Relaxed point defects in InAsCdTe (Pmn21)

Each is one defect in a periodic cell, named by the atoms that it adds and removes. Nearby atoms may have rearranged, and its site needn't be the most stable one. Unless it was free, the lattice is the bulk crystal's, which may come from another functional.

One interstitial In atom (As12Cd12In13Te12, charge +3), relaxed in r2SCAN+rVV10:
49
Lattice="0 8.9855 -6.2998 0 8.9855 6.2998 13.2014 0 0" pbc="T T T"
As 4.409 10.083 -4.686
As 8.835 10.007 -4.586
As 13.17 10.018 -4.584
Cd 10.991 6.039 -3.087
In 2.352 9.963 -3.085
In 6.464 9.958 -3.08
Cd 2.24 5.788 -2.97
Cd 6.556 5.797 -2.97
In 11.001 9.927 -2.929
Te 11.007 3.373 -1.651
Te 2.228 3.317 -1.605
Te 6.587 3.321 -1.609
Te 2.204 12.328 -1.585
Te 6.598 12.333 -1.597
As 2.205 7.915 -1.492
As 6.595 7.916 -1.482
Te 11.001 12.367 -1.529
As 10.999 7.898 -1.329
In 0.061 8.075 -0.001
In 4.396 8.082 -0.014
In 8.741 8.066 0.009
In 0.154 16.866 0.029
In 8.645 16.863 0.022
In 4.398 16.988 0.032
In 11.005 1.156 0.098
Cd 4.409 3.246 0.152
Cd 0.15 3.296 0.214
Cd 8.657 3.29 0.218
Cd 0.027 12.125 0.17
Cd 8.77 12.12 0.166
Cd 4.406 12.16 0.176
Te 4.399 5.692 1.512
Te 0.044 5.718 1.59
Te 8.765 5.71 1.597
Te 0.013 14.566 1.611
Te 4.398 14.62 1.554
Te 8.776 14.562 1.605
As 0.059 10.04 1.704
As 8.748 10.039 1.706
As 4.4 10.057 1.693
In 11.005 9.871 2.985
Cd 11.009 5.732 3.235
In 2.237 9.917 3.166
In 6.567 9.918 3.166
Cd 2.266 5.791 3.32
Cd 6.537 5.797 3.309
As 2.258 7.903 4.824
As 6.537 7.903 4.819
As 10.999 7.926 4.884

As in place of one Cd atom (As13Cd11In12Te12, charge +3), relaxed in r2SCAN+rVV10:
48
Lattice="0 8.9855 -6.2998 0 8.9855 6.2998 13.2014 0 0" pbc="T T T"
As 4.437 10.028 -4.651
As 13.199 10.137 -4.697
As 8.76 10.027 -4.648
In 2.295 10.025 -3.176
In 10.902 10.024 -3.176
In 6.599 9.925 -3.132
Cd 2.16 5.86 -2.957
Cd 11.045 5.851 -2.966
Cd 6.597 5.849 -2.934
Te 6.603 3.33 -1.618
Te 6.607 12.326 -1.621
Te 2.114 3.297 -1.475
Te 11.104 3.284 -1.471
As 2.216 7.993 -1.496
As 10.999 7.987 -1.505
Te 2.207 12.312 -1.541
Te 11.007 12.301 -1.533
As 6.609 7.959 -1.424
In 0.004 8.145 -0.123
In 13.195 16.998 -0.114
In 4.41 8.135 0.007
In 8.813 8.133 0.007
In 4.399 16.953 0.03
In 8.781 16.952 0.035
As 0.006 3.179 0.138
Cd 4.493 3.214 0.244
Cd 8.717 3.208 0.24
Cd 0.013 12.143 0.206
Cd 4.458 12.188 0.175
Cd 8.754 12.184 0.177
Te 13.189 5.539 1.454
Te 4.389 5.712 1.513
Te 8.802 5.704 1.51
Te 4.383 14.602 1.644
Te 8.818 14.599 1.646
Te 0.006 14.668 1.564
As 0.003 9.998 1.737
As 4.423 10.104 1.747
As 8.79 10.1 1.75
In 2.219 9.806 3.137
In 10.995 9.795 3.14
In 6.608 9.863 3.223
Cd 2.246 5.716 3.297
Cd 10.928 5.706 3.313
Cd 6.598 5.796 3.277
As 2.215 7.837 4.83
As 10.971 7.83 4.839
As 6.593 7.841 4.879

Cd in place of one Te atom (As12Cd13In12Te11, charge +4), relaxed in r2SCAN+rVV10:
48
Lattice="0 8.9855 -6.2998 0 8.9855 6.2998 13.2014 0 0" pbc="T T T"
As 4.478 10.049 -4.579
As 8.74 9.998 -4.567
As 0.093 9.945 -4.543
In 11.001 9.978 -3.34
Cd 11.042 5.994 -3.215
In 2.329 9.92 -3.134
Cd 2.262 5.797 -2.953
Cd 6.597 5.805 -2.964
In 6.589 9.919 -3.047
Te 10.985 3.288 -1.675
Te 2.275 3.356 -1.551
Te 6.608 3.363 -1.565
Te 11.092 12.183 -1.553
Te 2.203 12.27 -1.554
Te 6.679 12.317 -1.557
As 2.297 7.905 -1.44
As 6.588 7.887 -1.42
As 11.006 8.028 -1.374
Cd 10.863 5.652 -0.238
In 0.131 8.493 -0.195
Cd 0.034 2.683 -0.126
In 0.096 16.953 0.031
In 8.759 17.025 0.016
In 4.444 8.119 0.083
In 8.687 8.23 0.064
In 4.441 17.031 0.061
Cd 4.457 3.144 0.211
Cd 8.742 3.061 0.172
Cd 4.455 12.233 0.163
Cd 8.871 12.199 0.194
Cd 0.054 12.162 0.25
Te 4.358 5.655 1.509
Te 8.799 5.66 1.617
Te 0.102 14.616 1.578
Te 4.425 14.658 1.585
Te 8.773 14.66 1.563
As 4.472 10.135 1.702
As 0.074 10.068 1.821
As 8.787 10.146 1.788
In 11.002 9.673 3.039
In 2.344 9.955 3.181
In 6.585 9.953 3.232
Cd 6.37 5.783 3.445
Cd 2.587 5.773 3.625
Cd 10.608 5.728 3.777
As 6.601 7.925 4.854
As 2.257 7.974 4.873
As 11.039 7.948 4.965

Cd in place of one Te atom (As12Cd13In12Te11, charge -2), relaxed in r2SCAN+rVV10:
48
Lattice="0 8.9855 -6.2998 0 8.9855 6.2998 13.2014 0 0" pbc="T T T"
As 4.432 10.117 -4.659
As 8.741 10.101 -4.65
As 13.191 9.992 -4.547
In 2.247 9.918 -3.195
In 10.936 9.894 -3.192
In 6.584 9.9 -3.135
Cd 2.13 5.816 -2.968
Cd 6.577 5.803 -3.034
Cd 11.014 5.814 -2.968
Te 10.985 3.282 -1.652
Te 2.168 3.304 -1.612
Te 6.583 3.357 -1.578
Te 2.218 12.282 -1.596
Te 6.588 12.341 -1.636
Te 10.927 12.253 -1.582
As 2.159 7.965 -1.493
As 11.004 7.954 -1.477
As 6.575 7.87 -1.446
In 4.338 7.973 -0.018
In 8.813 7.962 -0.029
In 4.378 17.075 -0.038
In 8.767 17.077 -0.041
In 13.179 17.092 0.003
In 13.195 7.964 0.103
Cd 13.181 12.15 0.119
Cd 13.166 3.072 0.204
Cd 4.351 3.339 0.19
Cd 8.829 3.308 0.184
Cd 4.409 12.174 0.163
Cd 8.746 12.151 0.195
Cd 13.108 5.508 1.139
Te 13.174 14.637 1.498
Te 4.351 14.671 1.535
Te 8.796 14.67 1.528
As 4.393 10.027 1.648
Te 4.096 5.71 1.718
Te 9.071 5.698 1.7
As 8.745 9.995 1.658
As 13.177 10.093 1.658
In 2.176 9.948 3.097
In 6.565 9.925 3.147
In 10.97 9.917 3.083
Cd 6.592 5.811 3.157
Cd 1.397 5.798 3.549
Cd 11.745 5.774 3.605
As 6.573 7.884 4.797
As 2.18 7.969 4.83
As 10.972 7.966 4.844

Cd in place of one Te atom (As12Cd13In12Te11, charge -4), loosely relaxed in r2SCAN+rVV10:
48
Lattice="0 8.9855 -6.2998 0 8.9855 6.2998 13.2014 0 0" pbc="T T T"
As 0.049 10.101 -4.617
As 4.393 10.093 -4.615
As 8.778 10.134 -4.601
In 11.019 9.886 -3.164
In 2.203 9.99 -3.092
In 6.583 9.951 -3.138
Cd 2.215 5.809 -2.978
Cd 6.606 5.817 -3.017
Cd 11.048 5.796 -2.839
Te 2.195 12.463 -1.687
Te 2.272 3.276 -1.638
Te 6.667 3.332 -1.612
Te 11.206 3.259 -1.513
As 2.236 7.949 -1.48
As 6.653 7.911 -1.455
Te 6.539 12.343 -1.545
Te 10.939 12.269 -1.52
As 11.185 7.967 -1.372
In 4.248 17.094 -0.076
In 4.422 7.962 -0.013
In 8.903 7.99 -0.034
In 0.059 17.109 -0.034
In 8.794 17.115 -0.001
Cd 0.057 12.178 0.137
Cd 4.454 3.277 0.187
Cd 8.909 3.297 0.163
Cd 4.264 12.107 0.171
Cd 8.747 12.151 0.23
In 0.292 7.726 0.39
Cd 0.516 3.517 0.658
Cd 11.816 5.514 0.733
Te 4.41 14.657 1.519
Te 4.106 5.67 1.649
Te 8.861 14.681 1.582
Te 13.187 14.671 1.561
Te 8.802 5.711 1.705
As 4.354 9.986 1.701
As 8.763 9.991 1.697
As -0.001 10.07 1.654
Cd 1.08 5.748 2.463
In 6.563 9.862 3.149
In 11.008 9.937 3.129
Cd 6.425 5.838 3.22
In 2.127 9.816 3.197
Cd 11.651 5.793 3.511
As 2.139 7.636 4.679
As 6.553 7.894 4.886
As 10.988 7.954 4.877

Cd in place of one Te atom (As12Cd13In12Te11, charge -3, atomic moments summing to 0.5 μB), loosely relaxed in r2SCAN+rVV10:
48
Lattice="0 8.9855 -6.2998 0 8.9855 6.2998 13.2014 0 0" pbc="T T T"
As 0.057 10.009 -4.57
As 4.385 10.069 -4.607
As 8.767 10.118 -4.645
In 6.588 9.927 -3.153
In 10.983 9.875 -3.202
Cd 2.195 5.807 -2.956
Cd 6.583 5.817 -3.021
In 2.219 9.953 -3.049
Cd 11.048 5.798 -2.859
Te 2.224 12.457 -1.711
Te 11.173 3.247 -1.552
Te 6.626 3.341 -1.599
Te 6.572 12.327 -1.57
Te 2.196 3.315 -1.537
Te 10.972 12.237 -1.539
As 2.204 7.923 -1.422
As 6.613 7.903 -1.449
As 11.146 7.983 -1.403
In 8.87 8.004 -0.065
In 0.088 17.089 -0.054
In 4.281 17.074 -0.071
In 4.398 7.985 0.025
In 8.806 17.08 -0.031
Cd 8.89 3.282 0.125
Cd 0.097 12.199 0.113
Cd 4.43 3.268 0.213
Cd 4.295 12.122 0.152
Cd 8.773 12.174 0.215
In 0.192 7.834 0.378
Cd 0.313 3.398 0.672
Cd 11.857 5.544 0.693
Te 4.383 14.649 1.531
Te 8.848 14.682 1.583
Te 13.19 14.675 1.551
Te 4.123 5.676 1.676
Te 8.937 5.702 1.677
As 4.352 10.028 1.718
As 8.766 10 1.668
As 0.029 10.135 1.682
Cd 1.123 5.784 2.526
In 6.576 9.893 3.139
In 11.002 9.939 3.091
Cd 6.496 5.812 3.236
In 2.146 9.877 3.243
Cd 11.706 5.756 3.589
As 2.173 7.666 4.673
As 6.572 7.898 4.852
As 11.019 7.965 4.852

Cd in place of one As atom (As11Cd13In12Te12, charge +5), relaxed in r2SCAN+rVV10:
48
Lattice="0 8.9855 -6.2998 0 8.9855 6.2998 13.2014 0 0" pbc="T T T"
As 4.462 10.034 -4.687
As 8.708 10.027 -4.704
In 6.59 9.839 -3.157
Cd 2.278 5.739 -3.052
Cd 10.888 5.714 -3.053
Cd 0.076 12.559 -3.024
Cd 6.58 5.733 -2.938
In 2.806 9.806 -2.78
In 10.387 9.765 -2.821
Te 6.655 12.264 -1.68
Te 2.326 3.285 -1.64
Te 6.589 3.261 -1.632
Te 10.842 3.264 -1.641
Te 10.938 12.266 -1.558
As 6.595 7.86 -1.481
Te 2.374 12.329 -1.506
As 10.978 7.734 -1.397
As 2.202 7.758 -1.394
Cd 13.178 3.817 -0.413
In 13.197 16.552 -0.419
In 13.187 8.299 -0.121
In 4.465 7.982 0.029
In 8.724 7.965 0.038
In 4.47 16.937 0.04
In 8.73 16.933 0.024
Cd 4.47 3.194 0.166
Cd 8.703 3.207 0.172
Cd 4.777 12.105 0.348
Cd 8.572 12.112 0.33
Cd 0.048 12.186 0.304
Te 4.471 5.607 1.529
Te 8.694 5.606 1.549
Te 4.439 14.591 1.542
Te 8.729 14.598 1.541
Te 13.174 5.781 1.58
Te 13.185 14.664 1.614
As 4.425 9.964 1.699
As 8.782 9.958 1.696
As 13.199 10.055 1.746
In 2.227 9.916 3.095
In 10.969 9.891 3.099
Cd 2.379 5.947 3.246
In 6.604 9.864 3.165
Cd 10.791 5.87 3.278
Cd 6.569 5.8 3.373
As 6.594 7.894 4.846
As 10.901 7.94 4.835
As 2.293 7.976 4.848

Cd in place of one As atom (As11Cd13In12Te12, charge -1), relaxed in r2SCAN+rVV10:
48
Lattice="0 8.9855 -6.2998 0 8.9855 6.2998 13.2014 0 0" pbc="T T T"
As 4.581 10.041 -4.664
As 8.627 10.034 -4.674
Cd 0.034 10.098 -4.592
In 10.854 10.093 -3.376
In 2.373 10.115 -3.323
In 6.608 9.891 -3.065
Cd 6.611 5.888 -2.97
Cd 2.171 5.8 -2.906
Cd 11.043 5.787 -2.894
Te 6.598 3.32 -1.73
As 2.204 8.047 -1.571
As 11.013 8.046 -1.584
Te 6.616 12.311 -1.552
Te 2.173 3.276 -1.525
Te 11.023 3.26 -1.517
Te 2.3 12.33 -1.496
Te 10.926 12.301 -1.524
As 6.6 7.926 -1.365
In 0.002 8.153 -0.102
In 4.328 8.064 -0.009
In 8.879 8.075 -0.027
In 4.362 17.01 -0.024
In 8.794 17.002 -0.037
Cd 8.711 3.149 0.108
Cd 4.48 3.15 0.109
Cd 0.002 12.089 0.119
In 13.149 16.896 0.168
Cd 13.197 3.492 0.281
Cd 4.46 12.188 0.287
Cd 8.782 12.19 0.279
Te 4.392 5.628 1.489
Te 8.779 5.635 1.476
Te 13.192 5.875 1.638
Te 0.001 14.449 1.617
Te 4.39 14.675 1.624
Te 8.829 14.674 1.623
As -0.001 10.036 1.711
As 4.378 10.021 1.74
As 8.824 10.021 1.732
In 6.602 9.82 3.144
In 2.172 9.843 3.198
In 11.027 9.835 3.192
Cd 10.892 5.731 3.321
Cd 2.278 5.762 3.342
Cd 6.589 5.763 3.262
As 6.574 7.833 4.841
As 10.996 7.817 4.847
As 2.152 7.844 4.877

Cd in place of one As atom (As11Cd13In12Te12, charge -3), relaxed in r2SCAN+rVV10:
48
Lattice="0 8.9855 -6.2998 0 8.9855 6.2998 13.2014 0 0" pbc="T T T"
In 13.171 8.881 -5.792
As 4.375 9.983 -4.558
As 8.831 9.994 -4.548
Cd 0.012 11.347 -4.098
In 11.181 9.717 -3.277
In 2.059 9.791 -3.231
In 6.601 9.87 -3.204
Cd 2.126 5.901 -3.044
Cd 11.102 5.901 -3.042
Cd 6.628 5.762 -2.923
Te 2.366 3.368 -1.776
Te 10.811 3.369 -1.79
Te 6.602 3.28 -1.529
Te 6.609 12.24 -1.537
Te 2.28 12.293 -1.469
Te 10.964 12.272 -1.519
As 2.191 7.905 -1.376
As 6.6 7.899 -1.436
As 11.007 7.894 -1.361
Cd 13.182 2.876 -0.41
In 4.338 17.064 -0.078
In 8.84 17.082 -0.076
In 4.404 7.996 0.017
In 8.791 7.999 0.017
In 0.004 8.022 0.143
Cd 4.35 3.128 0.244
Cd 8.851 3.132 0.252
Cd 4.427 12.214 0.29
Cd 8.826 12.217 0.254
Cd 0.002 12.288 0.251
Te 0.011 14.842 1.445
Te 13.181 5.52 1.5
Te 4.354 5.623 1.627
Te 8.808 5.626 1.631
Te 4.442 14.721 1.596
Te 8.794 14.717 1.578
As 4.415 10.009 1.702
As 8.783 10.024 1.686
As 0 10.114 1.725
In 2.214 9.806 3.17
In 10.977 9.811 3.154
In 6.603 9.88 3.157
Cd 6.579 5.734 3.37
Cd 2.098 5.8 3.422
Cd 11.059 5.808 3.422
As 6.592 7.89 4.845
As 11.136 7.934 4.949
As 2.037 7.923 4.96

Cd in place of one As atom (As11Cd13In12Te12, charge +4, atomic moments summing to 0.5 μB), relaxed in r2SCAN+rVV10:
48
Lattice="0 8.9855 -6.2998 0 8.9855 6.2998 13.2014 0 0" pbc="T T T"
As 4.449 10.062 -4.65
As 8.708 10.058 -4.674
Cd 0.083 11.796 -3.481
In 6.581 9.886 -3.113
Cd 10.908 5.734 -3.002
Cd 2.252 5.764 -2.992
Cd 6.582 5.761 -2.959
In 10.497 9.845 -2.863
In 2.566 9.91 -2.92
Te 6.627 12.315 -1.659
Te 2.296 3.295 -1.597
Te 6.598 3.298 -1.619
Te 10.918 3.278 -1.589
Te 11.034 12.322 -1.58
As 6.595 7.879 -1.471
Te 2.274 12.386 -1.512
As 2.179 7.848 -1.431
As 10.994 7.796 -1.409
In 0.004 16.559 -0.397
Cd 0.008 3.563 -0.146
In 4.432 8.036 0.001
In 8.748 8.011 0.025
In 13.194 8.146 -0.02
In 4.464 16.976 0.057
In 8.74 16.959 0.051
Cd 4.472 3.212 0.182
Cd 8.729 3.226 0.17
Cd 8.673 12.129 0.226
Cd 4.62 12.13 0.262
Cd 0.038 12.17 0.282
Te 4.443 5.657 1.522
Te 8.756 14.595 1.548
Te 8.74 5.643 1.552
Te 4.406 14.607 1.554
Te 13.184 14.648 1.628
Te 0.006 5.722 1.662
As 0 10.039 1.742
As 4.418 10.007 1.699
As 8.795 10.01 1.691
In 2.222 9.931 3.114
In 10.982 9.914 3.117
In 6.61 9.902 3.162
Cd 6.577 5.836 3.337
Cd 2.348 5.885 3.298
Cd 10.863 5.862 3.292
As 2.301 7.973 4.848
As 10.903 7.951 4.846
As 6.599 7.919 4.854

Cd in place of one As atom (As11Cd13In12Te12, charge -2, atomic moments summing to 0.5 μB), relaxed in r2SCAN+rVV10:
48
Lattice="0 8.9855 -6.2998 0 8.9855 6.2998 13.2014 0 0" pbc="T T T"
Cd 13.198 10.272 -4.636
As 4.357 10.001 -4.529
As 8.839 10.008 -4.528
In 6.597 9.867 -3.231
In 2.11 9.966 -3.069
In 11.083 9.965 -3.07
Cd 2.169 5.926 -3.022
Cd 11.032 5.924 -3.017
Cd 6.61 5.797 -2.898
Te 2.347 3.366 -1.743
Te 10.88 3.367 -1.749
Te 6.61 3.276 -1.58
Te 6.601 12.242 -1.568
As 2.217 7.928 -1.364
As 6.598 7.932 -1.432
As 10.981 7.93 -1.363
Te 2.261 12.344 -1.419
Te 10.954 12.348 -1.431
Cd 0.012 3.238 -0.218
In 13.183 17.315 -0.18
In 4.414 7.996 0.032
In 8.781 7.994 0.031
In 4.352 17.067 -0.01
In 8.824 17.068 -0.003
In 13.2 8.008 0.077
Cd 4.408 3.082 0.203
Cd 8.826 3.082 0.194
Cd 4.466 12.201 0.279
Cd 8.749 12.194 0.26
Cd 0.003 12.276 0.288
Te 13.192 5.546 1.526
Te 13.199 14.83 1.502
Te 4.455 5.583 1.561
Te 8.723 5.579 1.555
Te 4.442 14.702 1.598
Te 8.767 14.692 1.59
As 4.433 10.018 1.699
As 8.769 10.018 1.693
As 0 10.069 1.714
In 2.224 9.865 3.129
In 10.975 9.865 3.124
In 6.602 9.864 3.168
Cd 2.22 5.685 3.276
Cd 10.958 5.688 3.265
Cd 6.588 5.754 3.414
As 10.948 7.826 4.745
As 2.224 7.826 4.751
As 6.591 7.901 4.887

Cd in place of one In atom (As12Cd13In11Te12, charge -1), relaxed in r2SCAN+rVV10:
48
Lattice="0 8.9855 -6.2998 0 8.9855 6.2998 13.2014 0 0" pbc="T T T"
As 0.002 10.04 -4.593
As 4.403 10.059 -4.609
As 8.804 10.06 -4.609
In 6.604 9.904 -3.161
In 2.21 9.88 -3.137
In 10.997 9.883 -3.137
Cd 2.222 5.83 -2.975
Cd 6.596 5.82 -2.976
Cd 10.972 5.83 -2.976
Te 2.202 3.344 -1.568
Te 6.604 3.326 -1.597
Te 11.006 3.343 -1.569
Te 2.2 12.293 -1.583
Te 6.602 12.3 -1.596
Te 11.006 12.292 -1.578
As 2.186 7.914 -1.441
As 6.598 7.926 -1.443
As 11.01 7.914 -1.444
In 4.374 8.062 -0.031
In 8.823 8.062 -0.032
Cd 13.196 8.056 0.013
In 4.392 17.044 -0.004
In 8.806 17.045 -0.004
In 13.199 17.034 0.007
Cd 0.003 3.196 0.22
Cd 4.406 3.203 0.181
Cd 8.802 3.204 0.181
Cd 4.398 12.139 0.176
Cd 8.804 12.14 0.177
Cd 0.004 12.153 0.212
Te 4.409 14.637 1.538
Te 8.785 14.639 1.539
Te 0.001 5.653 1.575
Te 4.398 5.679 1.57
Te 8.809 5.68 1.57
Te 13.198 14.651 1.57
As 0.002 10.041 1.708
As 4.388 10.033 1.714
As 8.817 10.033 1.713
In 6.603 9.912 3.138
In 2.166 9.943 3.163
In 11.038 9.943 3.163
Cd 2.174 5.787 3.328
Cd 6.604 5.807 3.323
Cd 11.033 5.785 3.332
As 2.197 7.919 4.844
As 6.6 7.923 4.849
As 11.001 7.919 4.844

In in place of one Te atom (As12Cd12In13Te11, charge +3), relaxed in r2SCAN+rVV10:
48
Lattice="0 8.9855 -6.2998 0 8.9855 6.2998 13.2014 0 0" pbc="T T T"
As 4.458 10.067 -4.61
As 8.729 10.079 -4.623
As 13.195 10.026 -4.548
In 2.284 9.853 -3.2
In 10.898 9.859 -3.212
In 6.6 9.921 -3.089
Cd 2.189 5.829 -3.012
Cd 6.594 5.832 -3.024
Cd 11.006 5.839 -3.02
Te 6.616 12.385 -1.675
Te 2.284 3.367 -1.617
Te 6.61 3.377 -1.618
Te 10.945 3.382 -1.612
Te 2.216 12.276 -1.581
Te 11.021 12.28 -1.602
As 6.603 7.903 -1.451
As 10.972 7.917 -1.451
As 2.223 7.907 -1.442
Cd 0.013 2.764 -0.213
In 13.196 8.452 -0.236
In 4.429 8.123 0
In 8.773 8.127 0.003
In 0.005 17.013 -0.031
In 4.449 17.076 -0.013
In 8.735 17.076 -0.009
Cd 4.466 3.165 0.166
Cd 8.759 3.19 0.164
Cd 0.01 12.22 0.235
Cd 4.544 12.251 0.198
Cd 8.695 12.252 0.193
Te 4.33 5.678 1.476
Te 8.855 5.691 1.488
Te -0.001 14.688 1.548
Te 4.383 14.705 1.54
Te 8.808 14.705 1.542
As 0.004 10.088 1.745
As 4.449 10.115 1.666
As 8.778 10.119 1.669
In 0.029 4.112 2.554
In 2.27 9.981 3.084
In 10.948 9.989 3.103
Cd 6.585 5.858 3.186
In 6.613 9.967 3.166
Cd 2.632 5.862 3.626
Cd 10.545 5.873 3.649
As 6.596 7.918 4.782
As 2.214 8.053 4.858
As 10.982 8.061 4.877

In in place of one Te atom (As12Cd12In13Te11, charge -3), relaxed in r2SCAN+rVV10:
48
Lattice="0 8.9855 -6.2998 0 8.9855 6.2998 13.2014 0 0" pbc="T T T"
As 0.004 10.079 -4.62
As 8.796 10.138 -4.582
As 4.441 10.157 -4.573
In 2.204 9.98 -3.157
In 6.62 10 -3.103
In 11.02 9.959 -3.139
Cd 6.601 5.825 -3.025
Cd 2.19 5.831 -2.937
Cd 11.005 5.839 -2.936
Te 2.197 3.285 -1.655
Te 10.969 3.268 -1.69
Te 6.6 3.329 -1.635
Te 2.241 12.339 -1.554
As 6.603 7.928 -1.483
As 2.167 7.985 -1.485
As 11.05 7.972 -1.457
Te 10.952 12.31 -1.515
Te 6.597 12.373 -1.513
In 4.374 7.998 -0.059
In 8.831 8.002 -0.059
In 0.001 17.042 0.043
In 8.825 17.125 0.024
Cd 13.152 3.234 0.141
Cd 4.374 3.257 0.135
Cd 8.82 3.255 0.148
In 4.412 17.127 0.057
In 0.03 7.748 0.167
Cd 0.014 12.133 0.175
Cd 4.371 12.111 0.237
Cd 8.8 12.118 0.26
Te 8.821 14.675 1.545
In 0.019 5.448 1.567
Te 4.37 5.676 1.589
Te 8.834 5.687 1.594
As 0.009 9.99 1.633
Te 13.198 14.615 1.568
Te 4.379 14.666 1.55
As 4.406 9.962 1.702
As 8.791 9.957 1.705
In 11.042 9.839 3.111
In 2.166 9.868 3.134
In 6.597 9.862 3.161
Cd 6.599 5.839 3.273
Cd 11.234 5.808 3.29
Cd 1.976 5.899 3.295
As 2.238 7.936 4.921
As 6.606 7.904 4.9
As 10.995 7.896 4.879

In in place of one Te atom (As12Cd12In13Te11, charge +2, atomic moments summing to 0.5 μB), relaxed in r2SCAN+rVV10:
48
Lattice="0 8.9855 -6.2998 0 8.9855 6.2998 13.2014 0 0" pbc="T T T"
As 8.768 10.026 -4.583
As 4.431 10.064 -4.59
As 13.167 9.919 -4.537
In 2.221 9.882 -3.211
In 6.598 9.919 -3.102
In 10.944 9.867 -3.127
Cd 6.592 5.828 -2.996
Cd 10.967 5.81 -2.962
Cd 2.208 5.866 -2.99
Te 2.232 3.343 -1.629
Te 6.629 3.358 -1.594
Te 2.157 12.23 -1.575
Te 6.57 12.339 -1.607
Te 11.014 12.285 -1.616
Te 11.023 3.363 -1.517
As 6.606 7.911 -1.431
As 10.986 7.891 -1.399
As 2.191 7.954 -1.428
In 4.408 8.142 -0.018
In 8.787 8.107 0.033
In 13.174 8.159 0.028
In 13.15 16.938 0.036
In 8.75 17.026 0.013
In 4.419 17.064 0.023
Cd 0.038 2.868 0.107
Cd 4.439 3.125 0.125
Cd 8.783 12.199 0.146
Cd 8.795 3.133 0.186
Cd 4.401 12.201 0.182
Cd 13.163 12.198 0.194
In 0.988 5.507 0.906
Te 4.196 5.663 1.486
Te 8.721 5.656 1.507
Te 8.796 14.647 1.561
Te 13.182 14.613 1.608
Te 4.385 14.674 1.555
As 4.415 10.093 1.709
As 8.782 10.108 1.707
As 13.163 10.104 1.734
In 2.196 9.925 3.085
In 6.601 9.951 3.172
In 10.961 9.985 3.169
Cd 6.518 5.806 3.286
Cd 10.525 5.801 3.593
Cd 2.589 5.791 3.806
As 6.569 7.916 4.817
As 2.169 8.04 4.91
As 10.973 7.979 4.86

In in place of one Te atom (As12Cd12In13Te11, charge -2, atomic moments summing to 0.5 μB), relaxed in r2SCAN+rVV10:
48
Lattice="0 8.9855 -6.2998 0 8.9855 6.2998 13.2014 0 0" pbc="T T T"
As 13.182 10.048 -4.57
As 4.423 10.112 -4.638
As 8.749 10.103 -4.634
In 2.223 9.961 -3.185
In 10.947 9.955 -3.171
In 6.583 9.931 -3.125
Cd 2.147 5.828 -2.956
Cd 6.573 5.804 -3.021
Cd 10.995 5.829 -2.955
Te 2.195 3.286 -1.661
Te 10.959 3.28 -1.67
Te 6.582 3.341 -1.594
Te 2.201 12.311 -1.565
Te 10.944 12.31 -1.561
Te 6.575 12.353 -1.608
As 6.577 7.888 -1.455
As 2.162 7.986 -1.5
As 10.99 7.978 -1.486
In 4.345 7.978 -0.027
In 8.804 7.982 -0.026
In 4.389 17.07 -0.015
In 8.769 17.07 -0.019
In 13.172 17.081 0.04
Cd 13.173 3.097 0.118
In 13.184 7.931 0.073
Cd 4.353 3.294 0.171
Cd 8.811 3.287 0.178
Cd 4.391 12.149 0.188
Cd 8.752 12.148 0.195
Cd 13.175 12.143 0.161
In 13.189 5.49 1.243
Te 13.172 14.635 1.535
Te 4.354 14.661 1.542
Te 8.79 14.662 1.542
Te 4.159 5.689 1.669
Te 8.992 5.693 1.666
As 4.394 10 1.668
As 8.757 9.998 1.673
As 13.177 10.041 1.657
Cd 6.577 5.811 3.142
In 2.171 9.892 3.103
In 10.981 9.881 3.102
In 6.574 9.898 3.156
Cd 1.608 5.836 3.44
Cd 11.541 5.819 3.422
As 6.577 7.866 4.816
As 10.979 7.939 4.87
As 2.174 7.953 4.879

In in place of one As atom (As11Cd12In13Te12, charge -2), relaxed in r2SCAN+rVV10:
48
Lattice="0 8.9855 -6.2998 0 8.9855 6.2998 13.2014 0 0" pbc="T T T"
In 13.199 10.298 -4.656
As 4.389 10.019 -4.561
As 8.822 10.016 -4.554
In 6.603 9.888 -3.206
In 2.163 9.92 -3.103
In 11.047 9.884 -3.092
Cd 2.188 5.905 -3.029
Cd 11.015 5.891 -3.021
Cd 6.609 5.816 -2.919
Te 2.301 3.383 -1.731
Te 10.913 3.372 -1.722
Te 6.61 3.299 -1.585
Te 6.6 12.254 -1.554
Te 2.263 12.326 -1.487
Te 10.949 12.315 -1.504
As 2.228 7.919 -1.383
As 6.598 7.938 -1.428
As 10.965 7.898 -1.364
Cd 0.012 3.319 -0.073
In 4.411 8.005 0.039
In 8.778 8.002 0.05
In 0.002 8.056 0.045
In 4.362 17.069 -0.03
In 8.823 17.069 -0.027
In 13.181 17.138 -0.003
Cd 4.377 3.106 0.167
Cd 8.838 3.1 0.173
Cd 8.783 12.191 0.246
Cd 13.199 12.193 0.197
Cd 4.432 12.191 0.263
Te 13.193 5.676 1.547
Te 13.199 14.663 1.527
Te 4.442 5.594 1.56
Te 8.729 5.586 1.563
Te 4.442 14.701 1.572
Te 8.767 14.695 1.567
As 4.41 10.023 1.712
As 8.792 10.029 1.708
As 0.002 10.073 1.71
In 2.203 9.879 3.161
In 6.603 9.894 3.155
In 11 9.879 3.156
Cd 2.218 5.731 3.29
Cd 10.958 5.724 3.28
Cd 6.584 5.759 3.4
As 2.193 7.846 4.798
As 10.986 7.84 4.785
As 6.593 7.916 4.859
